Relaxed structures: Pm-3m CoGa(110) on Fm-3m Ag(110)

1 cell of CoGa(110) on 1 of Ag(110), with [001] along [1-10]; the film is strained by +1.8% and +1.8% in the plane and −1.2% along its normal. The learned potential PET-MAD placed the film on the substrate, for up to three pairs of terminations. DFT then relaxed up to 6 Å on each side of the interface, with the rest of the substrate held and the rest of the film rigid, and the same atoms of each slab alone.

The interface (8 Ag, 6 Co and 6 Ga atoms), relaxed in r2SCAN+rVV10:
20
Lattice="2.8869 0 0 0 4.0827 0 0 0 35.84" pbc="T T F"
Ag 1.444 2.042 6.87
Ag 0.003 0.001 8.193
Ag 1.448 2.042 9.693
Ag 0.001 0.001 11.116
Ag 1.446 2.042 12.555
Ag 0.005 0 13.999
Ag 1.449 2.041 15.437
Ag 0.007 0 16.825
Ga 0.009 2.061 18.837
Co 1.452 0.022 19.055
Ga 0.009 0.02 20.948
Co 1.453 2.062 20.951
Co 1.453 0.02 22.929
Ga 0.01 2.062 22.907
Ga 0.009 0.021 24.907
Co 1.453 2.062 24.889
Co 1.452 0.018 26.841
Ga 0.009 2.06 26.878
Co 1.452 2.062 28.745
Ga 0.007 0.021 29.002

The strained slab of Pm-3m CoGa(110) alone (6 Co and 6 Ga atoms), relaxed in r2SCAN+rVV10:
12
Lattice="2.8869 0 0 0 4.0827 0 0 0 24" pbc="T T F"
Ga 0.011 2.062 6.912
Co 1.453 0.02 7.168
Ga 0.01 0.019 9.037
Co 1.453 2.059 9.072
Co 1.454 0.02 11.025
Ga 0.009 2.062 11.007
Ga 0.01 0.021 12.993
Co 1.454 2.062 12.975
Co 1.453 0.019 14.927
Ga 0.009 2.061 14.964
Co 1.453 2.063 16.831
Ga 0.008 0.022 17.088
